Relaxed surfaces of ThY2SiON4 (Fmm2)

Miller indices refer to the conventional cell with roughly a = 10.8 Å, b = 9.2 Å, c = 9.1 Å. A slab's termination, or an adsorbate's site, needn't be the most stable one. Unless it was free, the lattice is the bulk crystal's, which may come from another functional.

A (111) slab (32 N, 8 O, 8 Si, 8 Th and 16 Y atoms), relaxed in r2SCAN with the first 30 atoms held:
72
Lattice="7.0359 0 0 -1.143 11.6021 0 0 0 26.8391" pbc="T T F"
Y 3.059 4.644 11.623
Y 6.005 10.445 11.623
N 0.781 4.538 11.766
N 3.728 10.339 11.766
Si 6.145 4.356 12.009
Si 2.055 10.157 12.009
Th 4.634 1.413 12.067
Th 0.544 7.214 12.067
N 2.37 0.013 12.297
N 5.316 5.814 12.297
Y 1.163 1.969 12.412
Y 4.11 7.77 12.412
N 3.253 3.282 13.447
O 6.16 3.338 13.372
N -0.837 9.083 13.447
O 2.07 9.139 13.372
N 6.717 0.463 13.467
N 2.628 6.264 13.467
Y 1.163 4.648 14.413
Y 4.11 10.449 14.413
N 3.993 0.765 14.578
N -0.096 6.566 14.578
Si 3.225 2.265 14.809
Th 4.634 5.137 14.848
Si 6.172 8.067 14.809
Th 0.544 10.938 14.848
O 1.544 2.109 15.018
O 4.49 7.91 15.018
Y 6.237 1.925 15.265
Y 2.147 7.726 15.265
N 6.309 2.205 8.229
O 5.011 7.799 8.195
N 1.977 7.927 8.208
Y -0.105 8.719 8.79
Y 4.164 2.967 8.875
N 2.812 4.894 8.875
N 5.928 10.845 8.925
Si 6.217 0.739 9.143
Si 2.057 6.465 9.093
O 4.484 0.518 9.339
Th 3.561 9.129 9.266
Th 0.634 3.546 9.448
O 0.381 6.118 9.42
Y 5.093 6.223 9.686
Y 2.109 0.244 9.808
N 2.549 2.381 10.404
N 5.282 3.729 10.642
N 2.913 6.982 10.568
N 1.222 9.57 10.625
N 6.902 1.219 10.697
N 5.704 8.168 10.74
N 4.076 2.924 16.121
N 2.501 5.526 16.075
N 5.304 11.192 16.107
N -0.307 4.15 16.221
N -0.119 8.608 16.247
N 2.73 9.828 16.337
N 1.911 0.09 17.148
Y 0.097 6.13 17.062
Y 4.238 0.46 17.189
Th 4.592 8.783 17.445
N 4.891 6.208 17.482
Si 0.207 0.011 17.604
Si 3.145 5.985 17.638
Th 1.813 2.708 17.715
N 6.616 1.626 17.841
N 2.29 7.466 17.921
Y 1.035 9.442 17.963
Y 5.04 3.457 18.136
O 2.876 4.681 18.603
N 5.9 10.197 18.593
N 3.559 1.949 18.664

A (110) slab (24 N, 6 O, 6 Si, 6 Th and 12 Y atoms), relaxed in r2SCAN with the first 22 atoms held:
54
Lattice="7.0976 0 0 0 9.1062 0 0 0 26.181" pbc="T T F"
Si 3.05 0.037 11.346
Si 3.024 4.59 11.323
N 6.636 6.847 11.276
N 6.536 2.294 11.392
N 1.355 4.543 11.65
Y 6.159 4.585 11.827
N 3.839 5.904 12.029
O 3.865 3.303 12.051
N 2.964 9.096 13.044
Y 5.064 1.552 13.09
Th 1.515 2.235 13.09
Th 1.515 6.788 13.09
Y 5.064 7.514 13.09
N 0.067 9.096 13.137
O 6.264 3.303 14.13
N 6.289 5.904 14.152
Y 3.969 4.585 14.354
N 1.676 4.543 14.531
Si 7.078 0.037 14.835
N 3.592 2.294 14.789
Si 0.007 4.59 14.858
N 3.492 6.847 14.905
N 4.43 0.929 7.872
Si 5.91 0.201 8.021
O 6.185 7.715 8.247
Y 2.362 0.084 8.288
N 2.7 7.135 8.386
N 0.126 1.084 8.536
N 6.151 4.481 9.437
Th 4.539 6.475 9.48
N 3.085 4.364 9.619
Y 0.96 6.185 9.557
Th 4.694 2.523 9.651
Y 0.939 2.964 9.7
N 2.292 1.374 10.566
O 1.993 7.903 10.863
N 4.698 9.07 10.943
Y 7.004 9.086 10.865
N 5.43 9.07 15.237
O 1.037 7.903 15.318
Y 3.124 9.086 15.316
N 0.738 1.374 15.615
Th 5.434 2.523 16.53
Y 2.092 2.964 16.481
N 7.043 4.364 16.562
Y 2.071 6.185 16.623
N 3.977 4.481 16.744
Th 5.589 6.475 16.701
N 2.904 1.084 17.645
N 0.33 7.135 17.795
Y 0.669 0.084 17.893
O 3.943 7.715 17.933
Si 4.218 0.201 18.16
N 5.698 0.929 18.309

A (111) slab (32 N, 8 O, 8 Si, 8 Th and 16 Y atoms), relaxed in r2SCAN with the first 30 atoms held:
72
Lattice="6.5064 0 0 0.1341 12.5462 0 0 0 26.8391" pbc="T T F"
Y 0.98 0.624 11.623
Y 4.301 6.897 11.623
N 5.427 4.915 11.766
N 2.241 11.188 11.766
Si 6.346 3.506 12.009
Si 3.16 9.779 12.009
Th 3.148 3.492 12.067
Th 6.469 9.765 12.067
N 5.422 2.107 12.297
N 2.236 8.38 12.297
Y 4.224 0.146 12.412
Y 1.038 6.419 12.412
N 2.107 1.414 13.447
O 0.741 3.98 13.372
N 5.427 7.687 13.447
O 4.061 10.253 13.372
N 3.052 5.779 13.467
N 6.372 12.052 13.467
Y 5.156 5.206 14.413
Y 1.97 11.479 14.413
N 4.016 3.214 14.578
N 0.83 9.487 14.578
Si 3.026 1.85 14.809
Th 6.335 1.805 14.848
Th 3.148 8.078 14.848
Si 6.346 8.123 14.809
O 3.927 0.422 15.018
O 0.741 6.695 15.018
Y 1.966 4.689 15.265
Y 5.286 10.962 15.265
O 0.665 7.19 8.152
N 5.09 10.91 8.221
N 0.037 3.379 8.283
Y 1.867 2.282 8.81
Y 5.48 8.634 8.795
N 4.24 6.612 8.894
N 0.787 0.298 8.98
O 3.685 3.791 9.168
Th 6.422 5.33 9.183
Si 6.399 11.474 9.176
Si 3.297 5.345 9.323
O 0.912 10.077 9.353
Th 3.275 11.492 9.467
Y 5.406 1.848 9.579
Y 1.955 8.063 9.697
N 3.3 1.139 10.322
N 2.197 5.697 10.509
N 4.011 9.313 10.565
N 6.455 7.712 10.738
N 5.665 11.841 10.722
N 1.022 2.97 10.879
N 1.965 2.409 16.027
N 3.179 10.21 15.994
N 3.86 5.99 16.116
N 0.841 12.257 16.222
N 5.537 8.457 16.289
N 6.219 4.354 16.387
Y 1.11 9.884 17.198
Y 4.029 3.407 17.308
N 5.614 1.648 17.431
Th 6.371 6.42 17.386
N 2.091 7.829 17.38
Si 6.132 0.064 17.458
Si 3.073 6.426 17.609
Th 3.041 0.048 17.776
N 5.372 11.254 17.798
N 2.078 5.053 17.867
Y 0.996 3.045 18.063
Y 3.997 9.32 18.065
O 4.374 6.878 18.594
N 2.803 2.045 18.662
N 2.441 10.767 18.703

A (011) slab (32 N, 8 O, 8 Si, 8 Th and 16 Y atoms), relaxed in r2SCAN with the first 35 atoms held:
72
Lattice="6.5064 0 0 0 10.7281 0 0 0 29.6362" pbc="T T F"
Y 1.966 0 12.069
N 4.016 1.618 12.246
N 2.107 3.743 12.213
N 2.107 6.985 12.213
N 4.016 9.111 12.246
N 6.348 0 13.111
Si 3.026 2.664 13.151
Th 6.335 2.682 13.207
N 6.238 5.364 13.218
Th 6.335 8.046 13.207
Si 3.026 8.064 13.151
N 2.101 1.618 14.122
O 3.927 3.777 14.07
O 3.927 6.951 14.07
N 2.101 9.111 14.122
Y 4.167 0 14.315
Y 1.836 5.364 14.325
Y 0.904 0 15.237
Y 5.152 5.364 15.321
N 5.293 1.621 15.465
N 0.696 3.747 15.499
N 0.696 6.982 15.499
N 5.293 9.107 15.465
Si 6.212 2.7 16.403
N 3.027 5.364 16.364
Si 6.212 8.029 16.403
N 2.918 0 16.471
Th 3.014 2.682 16.46
Th 3.014 8.046 16.46
O 0.607 1.587 17.323
O 0.607 9.141 17.323
N 5.288 3.747 17.375
N 5.288 6.982 17.375
Y 5.022 0 17.577
Y 0.846 5.364 17.568
Y 1.896 5.364 8.147
Y 4.256 0 8.16
N 5.176 1.751 9.046
N 5.176 8.977 9.046
N 1.111 3.557 9.08
N 1.111 7.171 9.08
N 3.217 5.364 9.753
N 3.032 0 9.852
Si 6.366 2.682 9.865
Si 6.366 8.046 9.865
Th 3.196 2.721 10.136
Th 3.196 8.007 10.136
O 0.629 1.581 10.941
O 0.629 9.147 10.941
N 5.532 3.712 10.991
Y 0.83 5.364 11.049
N 5.532 7.016 10.991
Y 5.326 0 11.052
Y 4.294 5.364 11.904
Y 3.866 5.364 18.446
Y 2.053 0 18.584
N 2.044 3.744 18.632
N 2.044 6.984 18.632
N 3.811 1.636 18.701
N 3.811 9.092 18.701
Th 6.166 2.683 19.443
Th 6.166 8.045 19.443
N 6.182 0 19.698
Si 2.856 2.668 19.702
Si 2.856 8.06 19.702
N 6.061 5.364 19.887
N 1.66 1.815 20.58
O 3.998 3.556 20.608
O 3.998 7.172 20.608
N 1.66 8.913 20.58
Y 0.818 0 21.433
Y 4.799 5.364 21.468

A (001) slab (24 N, 6 O, 6 Si, 6 Th and 12 Y atoms), relaxed in r2SCAN with the first 21 atoms held:
54
Lattice="7.0976 0 0 -1.0102 7.0253 0 0 0 29.2793" pbc="T T F"
O 4.243 2.473 12.363
O 1.844 4.552 12.363
Y 0 0 12.705
Th 3.549 0 13.431
N 1.572 1.814 13.372
Th -0.505 3.513 13.431
N 4.515 5.211 13.372
Y 3.044 3.513 14.114
N 5.873 1.061 14.316
N 0.215 5.964 14.316
Y 1.095 1.263 15.634
Si 5.057 1.768 15.629
Si 1.03 5.258 15.629
Y 4.993 5.762 15.634
N 3.388 1.44 15.676
N 5.144 3.466 15.676
N 0.944 3.559 15.676
N 2.699 5.585 15.676
O 5.898 1.039 16.916
O 0.189 5.986 16.916
Y 3.044 3.513 17.259
O 5.682 1.226 8.205
Y 2.992 3.558 8.251
N 1.825 1.516 8.58
N 4.847 5.003 8.58
Th 3.636 0.208 8.979
Th 6.399 3.397 8.979
Y -1.003 7.019 9.243
N 1.743 4.64 9.655
N 4.146 2.558 9.894
N 5.005 0.048 11.012
N 6.752 2.064 11.012
Si 5.078 1.75 11.099
N -0.677 4.937 11.096
Si 0.984 5.298 11.052
N 1.104 6.993 11.096
Y 1.929 2.228 11.172
Y 4.156 4.798 11.172
N 1.432 1.828 17.885
N 4.482 5.348 17.885
Th 3.653 0.074 18.062
Th 6.534 3.399 18.062
N 4.314 2.412 18.736
Y 7.045 0.046 18.767
N 2.005 4.412 19.36
N 2.083 0.006 19.926
N 6.378 4.962 19.926
Si 0.858 5.407 20.041
N 4.969 0.073 20.067
N 6.722 2.097 20.067
Y 1.916 2.199 20.204
Y 4.183 4.816 20.204
Si 5.04 1.783 20.252
O 4.041 2.649 21.263

A (101) slab (24 N, 6 O, 6 Si, 6 Th and 12 Y atoms), relaxed in r2SCAN with the first 22 atoms held:
54
Lattice="7.0359 0 0 0 9.2958 0 0 0 26.0371" pbc="T T F"
Si 0.252 0 11.259
N 3.771 2.401 11.285
Si 0.279 4.648 11.281
N 3.771 6.895 11.285
O 5.634 4.648 11.543
Y 3.29 4.648 11.85
N 1.047 3.308 11.995
N 1.047 5.988 11.995
O 0.267 0 12.96
Y 2.306 1.672 13.01
Y 2.306 7.624 13.01
N 4.396 0 13.053
Th 5.777 2.324 13.066
Th 5.777 6.972 13.066
N 3.513 3.308 14.088
N 3.513 5.988 14.088
Y 1.255 4.648 14.248
N 6.014 4.648 14.427
Si 4.341 4.648 14.73
Si 4.368 0 14.752
N 0.824 2.247 14.756
N 0.824 7.048 14.756
O 1.533 0.663 7.942
Si 3.07 0.108 8.09
N 6.912 7.198 8.158
Y 6.416 9.204 8.324
N 4.172 1.29 8.473
N 3.512 7.858 8.462
Y 5.076 6.376 9.433
O 3.459 4.566 9.467
Th 1.543 6.696 9.484
Y 5.162 2.998 9.617
N 0.31 4.433 9.572
Th 1.787 2.455 9.798
N 6.513 1.371 10.503
N 6.356 7.995 10.656
Y 4.206 9.227 10.809
N 1.922 0.123 10.948
O 2.691 0.068 14.972
Y 0.358 9.228 15.346
N 5.289 8.016 15.389
N 5.084 1.387 15.503
Th 2.695 2.506 16.389
Y 6.463 2.991 16.417
O 4.355 4.425 16.416
N 1.346 4.527 16.608
Y 6.455 6.363 16.598
Th 2.84 6.608 16.656
N 0.952 7.907 17.545
N 0.338 1.274 17.55
N 4.626 7.065 17.837
Y 5.129 9.141 17.759
Si 1.494 0.136 18.005
N 3.067 0.712 17.996

A (113) slab (32 N, 8 O, 8 Si, 8 Th and 16 Y atoms), relaxed in r2SCAN with the first 28 atoms held:
72
Lattice="7.0976 0 0 -2.0336 11.4796 0 0 0 26.2747" pbc="T T F"
Y 2.959 2.591 11.108
N 0.665 2.737 11.216
Si 6.094 3.056 11.303
Th 1.515 8.754 11.371
O 0.821 11.448 11.371
N 3.839 7.429 11.761
N 6.008 4.597 12.019
N 3.492 10.443 12.036
N 3.11 4.682 12.056
O 5.253 1.877 12.195
N -0.809 9.378 12.603
Si 3.024 6.26 12.687
Th 0.505 0.499 12.764
N 1.355 6.542 12.86
Y -0.939 6.72 12.892
Y 4.054 0.228 13.39
N 2.582 2.082 13.383
Y 1.01 4.012 13.491
Y 3.969 9.04 13.894
N 1.676 9.186 14.002
Si 0.007 9.505 14.089
Th 4.559 3.724 14.157
O 3.865 6.418 14.157
N -0.215 2.399 14.548
N -0.562 5.413 14.822
N -0.08 11.046 14.806
N 4.12 11.131 14.843
O -0.834 8.326 14.982
N 6.176 1.251 7.577
Y 4.964 10.726 7.904
Y 4.111 2.462 8.004
N 4.694 7.314 8.287
Y -0.168 7.48 8.516
Si 3.307 8.088 8.66
Th 0.496 2.582 8.782
O -0.313 4.981 8.83
N 2.76 1.092 8.978
N 3.281 9.698 9.048
N 2.767 4.059 9.093
O 2.028 7.23 9.148
N -0.113 9.702 9.163
N 5.271 2.822 9.828
Si -0.024 11.29 9.818
N 0.316 0.158 10.005
Th 4.627 5.372 10.003
Y 5.123 0.244 10.231
Y 1.095 5.338 10.578
N -0.369 7.201 10.61
Y 5.118 9.08 10.78
N 2.194 4.282 15.418
Si 6.038 1.243 15.481
N 4.346 1.431 15.621
Y 2.033 1.744 15.745
Th 1.566 6.852 15.676
N 3.552 8.527 16.116
Y 5.042 6.624 16.255
Y 1.954 10.293 16.275
N 4.775 4.127 16.504
Y -0.122 4.068 16.681
O -0.236 1.503 16.92
Si 3.139 4.435 16.916
Th -1.645 10.446 17.092
N 3.023 6.069 17.393
N -0.101 6.142 17.508
N 1.086 8.596 17.514
N 2.516 0.262 17.551
O 2.533 3.138 17.754
N 3.375 10.833 18.038
Th 4.252 1.351 18.121
Si -0.173 7.693 18.097
Y 3.19 8.225 18.32
N 5.453 8.394 18.359
